Relaxed crystal structures

CoSbPO6 (P312), relaxed in r2SCAN+U+rVV10:
{"group": "P312", "cell": {"a": 4.856, "c": 4.437}, "sites": [["Co", "1a", 0, 0, 0], ["Sb", "1d", "1/3", "2/3", 0.5], ["P", "1f", "2/3", "1/3", 0.5], ["O", "6l", 0.381, 0.0372, 0.7233]]}

CoSbPO6 (I41/amd), relaxed in r2SCAN+U+rVV10:
{"group": "I4_1/amd", "origin": 2, "cell": {"a": 6.117, "c": 21.357}, "sites": [["Sb", "8c", 0, 0, 0], ["Co", "8e", 0, 0.25, 0.4593], ["P", "8e", 0, 0.25, 0.1335], ["O", "16h", 0, 0.0399, 0.0914], ["O", "16h", 0, 0.9589, 0.2455], ["O", "16h", 0, 0.9586, 0.4218]]}

CoSbPO6 (Fddd), relaxed in r2SCAN+U+rVV10:
{"group": "Fddd", "origin": 1, "cell": {"a": 8.988, "b": 8.956, "c": 20.419}, "sites": [["Sb", "16c", 0.125, 0.125, 0.125], ["Co", "16g", 0, 0, 0.6265], ["P", "16e", 0.2673, 0, 0], ["O", "32h", 0.1587, 0.1195, 0.0304], ["O", "32h", 0.3563, 0.9151, 0.0519], ["O", "32h", 0.0967, 0.9027, 0.1188]]}

CoSbPO6 (P1), relaxed in r2SCAN+U+rVV10:
{"group": "P1", "cell": {"a": 4.811, "b": 5.448, "c": 8.035, "alpha": 89.77, "beta": 105.73, "gamma": 90.66}, "sites": [["Sb", "1a", 0, 0, 0], ["Sb", "1a", 0.5044, 0.5005, 0.01], ["Co", "1a", 0.4897, 0.8159, 0.376], ["Co", "1a", 0.5724, 0.3205, 0.6351], ["P", "1a", 0.9125, 0.242, 0.3502], ["P", "1a", 0.0812, 0.7384, 0.6571], ["O", "1a", 0.2765, 0.2566, 0.0846], ["O", "1a", 0.7293, 0.7379, 0.9262], ["O", "1a", 0.3154, 0.7607, 0.1194], ["O", "1a", 0.6939, 0.247, 0.8908], ["O", "1a", 0.9074, 0.0236, 0.2243], ["O", "1a", 0.2329, 0.5197, 0.773], ["O", "1a", 0.7826, 0.4724, 0.2406], ["O", "1a", 0.0872, 0.9662, 0.7755], ["O", "1a", 0.2025, 0.3225, 0.4567], ["O", "1a", 0.2348, 0.8217, 0.5286], ["O", "1a", 0.7108, 0.1398, 0.4545], ["O", "1a", 0.773, 0.6398, 0.5748]]}

CoSbPO6 (P21/c), relaxed in r2SCAN+U+rVV10:
{"group": "P2_1/c", "cell": {"a": 4.812, "b": 15.497, "c": 5.441, "beta": 90.91}, "sites": [["Sb", "2a", 0, 0, 0], ["Sb", "2d", 0.5, 0, 0.5], ["Co", "4e", 0.2804, 0.1858, 0.817], ["P", "4e", 0.7465, 0.1728, 0.24], ["O", "4e", 0.2268, 0.0397, 0.268], ["O", "4e", 0.2707, 0.0567, 0.7674], ["O", "4e", 0.8215, 0.1145, 0.0154], ["O", "4e", 0.6795, 0.1141, 0.4638], ["O", "4e", 0.9751, 0.2305, 0.3277], ["O", "4e", 0.4867, 0.2203, 0.1395]]}

CoSbPO6 (P-1), relaxed in r2SCAN+U+rVV10:
{"group": "P-1", "cell": {"a": 4.816, "b": 5.373, "c": 7.942, "alpha": 90.42, "beta": 101.14, "gamma": 89.54}, "sites": [["Sb", "1a", 0, 0, 0], ["Sb", "1e", 0.5, 0.5, 0], ["Co", "2i", 0.5621, 0.7977, 0.361], ["P", "2i", 0.8856, 0.2551, 0.3518], ["O", "2i", 0.2225, 0.2903, 0.0686], ["O", "2i", 0.3272, 0.7846, 0.1089], ["O", "2i", 0.8723, 0.0268, 0.2235], ["O", "2i", 0.7269, 0.4774, 0.2433], ["O", "2i", 0.1779, 0.3385, 0.4279], ["O", "2i", 0.7106, 0.1489, 0.4743]]}

CoSbPO6 (P2/c), relaxed in r2SCAN+U+rVV10:
{"group": "P2/c", "cell": {"a": 8.54, "b": 5.35, "c": 9.591, "beta": 105.03}, "sites": [["Sb", "2a", 0, 0, 0], ["Sb", "2e", 0, 0.4972, 0.25], ["Co", "4g", 0.6634, 0.3029, 0.8661], ["P", "4g", 0.6711, 0.7425, 0.0399], ["O", "4g", 0.9182, 0.7503, 0.8564], ["O", "4g", 0.8991, 0.2506, 0.8524], ["O", "4g", 0.7934, 0.5226, 0.0978], ["O", "4g", 0.771, 0.9884, 0.0288], ["O", "4g", 0.5744, 0.8049, 0.1489], ["O", "4g", 0.5761, 0.6474, 0.8958]]}

CoSbPO6 (P-1), relaxed in r2SCAN+U+rVV10:
{"group": "P-1", "cell": {"a": 4.767, "b": 5.968, "c": 8.035, "alpha": 88.42, "beta": 71.87, "gamma": 72.42}, "sites": [["Sb", "1a", 0, 0, 0], ["Sb", "1c", 0, 0.5, 0], ["Co", "2i", 0.6213, 0.817, 0.3584], ["P", "2i", -0.0071, 0.2413, 0.3697], ["O", "2i", 0.3035, 0.1804, 0.9095], ["O", "2i", 0.7101, 0.3177, 0.0346], ["O", "2i", -0.0219, 0.036, 0.2559], ["O", "2i", -0.0236, 0.4636, 0.2573], ["O", "2i", 0.3052, 0.159, 0.4046], ["O", "2i", 0.7272, 0.309, 0.5371]]}

CoSbPO6 (P-1), relaxed in r2SCAN+U+rVV10:
{"group": "P-1", "cell": {"a": 5.05, "b": 5.572, "c": 7.388, "alpha": 99.74, "beta": 82.71, "gamma": 95.72}, "sites": [["Sb", "2i", 0.512, 0.1924, 0.1795], ["Co", "2i", 0.961, 0.7249, 0.1396], ["P", "2i", 0.3996, 0.7217, 0.3911], ["O", "2i", 0.2843, 0.086, 0.9746], ["O", "2i", 0.233, 0.5995, 0.9397], ["O", "2i", 0.2798, 0.4667, 0.2978], ["O", "2i", 0.2744, 0.9147, 0.2985], ["O", "2i", 0.6977, 0.751, 0.3703], ["O", "2i", 0.2867, 0.7566, 0.5985]]}

CoSbPO6 (P21/c), relaxed in r2SCAN+U+rVV10:
{"group": "P2_1/n", "cell": {"a": 5.347, "b": 4.828, "c": 15.51, "beta": 90.29}, "sites": [["Sb", "4e", 0.0074, 0.6558, 0.2492], ["Co", "4e", 0.8017, 0.1099, 0.0709], ["P", "4e", 0.2575, 0.4318, 0.0741], ["O", "4e", 0.2725, 0.8773, 0.204], ["O", "4e", 0.7762, 0.9437, 0.2011], ["O", "4e", 0.02, 0.4558, 0.1359], ["O", "4e", 0.4862, 0.3226, 0.1303], ["O", "4e", 0.3366, 0.6984, 0.0344], ["O", "4e", 0.1558, 0.2114, 0.0133]]}

CoSbPO6 (P21/c), relaxed in r2SCAN+U+rVV10:
{"group": "P2_1/c", "cell": {"a": 5.778, "b": 4.909, "c": 14.715, "beta": 100.68}, "sites": [["Co", "2a", 0, 0, 0], ["Co", "2b", 0.5, 0, 0], ["Sb", "4e", 0.1576, 0.2005, 0.8176], ["P", "4e", 0.3107, 0.0111, 0.6267], ["O", "4e", 0.0805, 0.6592, 0.0969], ["O", "4e", 0.1243, 0.5432, 0.757], ["O", "4e", 0.2105, 0.5731, 0.411], ["O", "4e", 0.2874, 0.2234, 0.0732], ["O", "4e", 0.3572, 0.052, 0.7322], ["O", "4e", 0.4791, 0.1581, 0.3964]]}

TeSO6 (P-1), relaxed in r2SCAN+U+rVV10:
{"group": "P-1", "cell": {"a": 5.078, "b": 6.401, "c": 7.047, "alpha": 69.05, "beta": 91.24, "gamma": 72.21}, "sites": [["Te", "2i", 0.1972, 0.636, 0.969], ["S", "2i", 0.2819, 0.8558, 0.3007], ["O", "2i", 0.0304, 0.095, 0.2683], ["O", "2i", 0.0964, 0.4143, 0.8716], ["O", "2i", 0.2009, 0.6666, 0.4309], ["O", "2i", 0.2692, 0.8633, 0.0715], ["O", "2i", 0.4916, 0.3761, 0.1816], ["O", "2i", 0.4644, 0.1107, 0.6559]]}
